Relaxed structures: Fm-3m ScSe(100) on Fm-3m KF(100)

1 cell of ScSe(100) on 1 of KF(100), with [01-1] along [011]; the film is strained by −3.2% and −3.2% in the plane and +1.0% along its normal. The learned potential PET-MAD placed the film on the substrate, for up to three pairs of terminations. DFT then relaxed up to 6 Å on each side of the interface, with the rest of the substrate held and the rest of the film rigid, and the same atoms of each slab alone.

The interface (7 F, 7 K, 5 Sc and 5 Se atoms), relaxed in r2SCAN+rVV10:
24
Lattice="3.7311 0 0 0 3.7311 0 0 0 43.2" pbc="T T F"
K 0 0 6.623
F 1.865 1.864 6.645
F 0.004 0.005 9.257
K 1.875 1.873 9.269
K 0 0 11.913
F 1.866 1.866 11.913
F 0 0 14.551
K 1.866 1.866 14.551
K 0 0 17.19
F 1.866 1.866 17.19
K 1.874 1.854 19.817
F 0.008 3.72 19.868
K 0.038 3.727 22.532
F 1.906 1.862 23.097
Sc 1.91 1.864 25.44
Se 0.045 3.729 25.459
Se 1.914 1.865 28.149
Sc 0.048 3.731 28.179
Se 0.05 0.002 30.886
Sc 1.915 1.867 30.886
Se 1.913 1.856 33.54
Sc 0.049 3.72 33.77
Sc 1.912 1.856 36.122
Se 0.046 3.721 36.578

The slab of Fm-3m KF(100) alone (7 F and 7 K atoms), relaxed in r2SCAN+rVV10:
14
Lattice="3.7311 0 0 0 3.7311 0 0 0 30.24" pbc="T T F"
K 0 0 7.195
F 1.865 1.864 7.217
F 0.004 0.005 9.828
K 1.875 1.873 9.841
K 0 0 12.484
F 1.866 1.866 12.484
F 0 0 15.123
K 1.866 1.866 15.123
K 0 0 17.761
F 1.866 1.866 17.761
F 0 0 20.407
K 1.866 1.865 20.4
K 0.001 0 23.046
F 1.866 1.865 23.026

The strained slab of Fm-3m ScSe(100) alone (5 Sc and 5 Se atoms), relaxed in r2SCAN+rVV10:
10
Lattice="3.7311 0 0 0 3.7311 0 0 0 25.6" pbc="T T F"
Se 0.067 0.013 6.817
Sc 1.932 1.878 7.478
Sc 0.066 0.013 9.592
Se 1.932 1.878 10.135
Se 0.065 0.016 12.812
Sc 1.931 1.881 12.812
Se 1.928 1.869 15.467
Sc 0.064 0.003 15.696
Sc 1.927 1.87 18.049
Se 0.061 0.004 18.504
